Relaxed point defects in Zr3InN2 (P63/mmc)

Each is one defect in a periodic cell, named by the atoms that it adds and removes. Nearby atoms may have rearranged, and its site needn't be the most stable one. Unless it was free, the lattice is the bulk crystal's, which may come from another functional.

One N vacancy (In18N35Zr54), relaxed in r2SCAN:
107
Lattice="-9.7767 0 0 4.8883 -8.4668 0 0 0 20.3632" pbc="T T T"
Zr -3.258 -5.644 0.003
Zr 0 -5.645 0.005
Zr 3.258 -5.644 0.003
Zr -4.888 -2.823 0.004
Zr -1.63 -2.822 0.005
Zr 1.63 -2.822 0.005
Zr -6.518 0 0.004
Zr -3.259 0 0.004
Zr 0 -0.001 0.003
N -3.258 -7.527 1.314
N 0 -7.525 1.315
N 3.258 -7.527 1.314
N -4.888 -4.703 1.314
N -1.63 -4.704 1.316
N 1.63 -4.704 1.316
N -6.518 -1.882 1.315
N -3.258 -1.882 1.315
N 0 -1.881 1.316
Zr -4.888 -6.585 2.603
Zr -1.631 -6.585 2.608
Zr 1.631 -6.585 2.608
Zr -6.517 -3.765 2.608
Zr -3.259 -3.765 2.608
Zr 0 -3.763 2.605
Zr -8.149 -0.939 2.608
Zr -4.888 -0.941 2.602
Zr -1.628 -0.939 2.608
In -4.888 -8.461 5.098
In -6.513 -5.648 5.098
In -3.264 -5.648 5.098
In 0 -5.639 5.092
In -4.888 -2.815 5.093
In -1.624 -2.825 5.092
In 1.624 -2.825 5.092
In -6.512 -0.003 5.093
In -3.265 -0.003 5.093
Zr -4.888 -6.585 7.625
Zr -1.636 -6.583 7.581
Zr 1.636 -6.583 7.581
Zr -6.516 -3.77 7.581
Zr -3.26 -3.77 7.581
Zr 0 -3.763 7.586
Zr -8.152 -0.936 7.581
Zr -4.888 -0.941 7.603
Zr -1.624 -0.936 7.581
N -3.243 -7.536 8.86
N 0 -7.536 8.857
N 3.243 -7.536 8.86
N -4.888 -4.685 8.86
N -1.632 -4.705 8.854
N 1.632 -4.705 8.854
N -6.509 -1.877 8.857
N -3.267 -1.877 8.857
N 0 -1.878 8.854
Zr -3.211 -5.617 10.125
Zr 3.211 -5.617 10.125
Zr 0 -0.055 10.125
Zr -1.638 -8.462 10.192
Zr 1.638 -8.462 10.192
Zr 0 -5.659 10.197
Zr -8.135 -2.815 10.197
Zr -4.888 -2.833 10.192
Zr -1.642 -2.815 10.197
N -1.615 -6.593 11.496
N 1.615 -6.593 11.496
N 0 -3.763 11.516
N -6.518 -3.747 11.496
N -3.259 -3.747 11.496
N -8.133 -0.949 11.496
N -4.888 -0.941 11.491
N -1.643 -0.949 11.496
Zr -3.22 -7.549 12.785
Zr 0 -7.545 12.795
Zr 3.22 -7.549 12.785
Zr -4.888 -4.659 12.785
Zr -1.657 -4.72 12.753
Zr 1.657 -4.72 12.753
Zr -6.502 -1.872 12.795
Zr -3.275 -1.872 12.795
Zr 0 -1.85 12.753
In -4.888 -8.462 15.275
In -1.635 -8.464 15.283
In 1.635 -8.464 15.283
In -6.513 -5.647 15.275
In -3.263 -5.647 15.275
In 0 -5.639 15.266
In -4.888 -2.828 15.283
In -1.624 -2.825 15.266
In 1.624 -2.825 15.266
Zr -3.258 -7.527 17.767
Zr 0 -7.521 17.763
Zr 3.258 -7.527 17.767
Zr -4.888 -4.703 17.767
Zr -1.627 -4.702 17.766
Zr 1.627 -4.702 17.766
Zr -6.522 -1.884 17.763
Zr -3.254 -1.884 17.763
Zr 0 -1.885 17.766
N -4.888 -6.585 19.052
N -1.63 -6.585 19.055
N 1.63 -6.585 19.055
N -6.517 -3.763 19.055
N -3.259 -3.763 19.055
N 0 -3.763 19.057
N -8.147 -0.94 19.055
N -4.888 -0.941 19.051
N -1.629 -0.94 19.055
